Relaxed structures: Mo(110) on ZrN(001) (rock salt structure)

The metal film is strained to fit the substrate, and the learned potential PET-MAD placed it. DFT then relaxed the substrate's upper half and the film's two nearest planes, with the rest of the film rigid.

The substrate's slab alone (16 N and 16 Zr atoms), relaxed in r2SCAN+rVV10:
32
Lattice="3.2365 3.2365 0 -6.4731 6.4731 0 0 0 27.2017" pbc="T T F"
N 0 0 5.5
N -3.236 3.236 5.5
N 0 3.236 5.5
N -3.236 6.473 5.5
Zr -1.618 1.618 5.649
Zr 1.618 1.618 5.649
Zr -4.855 4.855 5.649
Zr -1.618 4.854 5.649
Zr 0 0 7.828
N -1.618 1.618 7.828
N 1.618 1.618 7.828
Zr -3.236 3.237 7.828
Zr 0 3.236 7.828
N -4.855 4.855 7.828
N -1.618 4.855 7.828
Zr -3.236 6.473 7.828
Zr 1.618 1.618 10.108
N 0 3.236 10.143
N 3.236 3.236 10.143
Zr -1.619 4.854 10.108
Zr 1.618 4.854 10.108
N -3.237 6.473 10.143
N 0 6.473 10.143
Zr -1.619 8.091 10.108
Zr 0 3.236 12.305
Zr 3.236 3.236 12.305
Zr -3.237 6.472 12.305
Zr 0 6.472 12.305
N 1.618 1.617 12.454
N -1.619 4.854 12.454
N 1.618 4.854 12.454
N -1.619 8.09 12.454

The strained film alone (24 Mo atoms), relaxed in r2SCAN+rVV10:
24
Lattice="3.2365 3.2365 0 -6.4731 6.4731 0 0 0 27.2017" pbc="T T F"
Mo -1.597 1.878 14.839
Mo 1.1 2.417 14.839
Mo -3.755 4.035 14.839
Mo -1.058 4.575 14.839
Mo -5.913 6.193 14.839
Mo -3.216 6.733 14.839
Mo -0.517 0.799 16.958
Mo -2.675 2.957 16.958
Mo 0.022 3.496 16.958
Mo -4.833 5.114 16.958
Mo -2.136 5.654 16.958
Mo -4.293 7.811 16.958
Mo -1.596 1.879 19.176
Mo 1.101 2.418 19.176
Mo -3.754 4.036 19.176
Mo -1.057 4.576 19.176
Mo -5.912 6.194 19.176
Mo -3.214 6.733 19.176
Mo -0.517 0.8 21.399
Mo -2.675 2.957 21.399
Mo 0.022 3.497 21.399
Mo -4.833 5.115 21.399
Mo -2.136 5.655 21.399
Mo -4.293 7.812 21.399
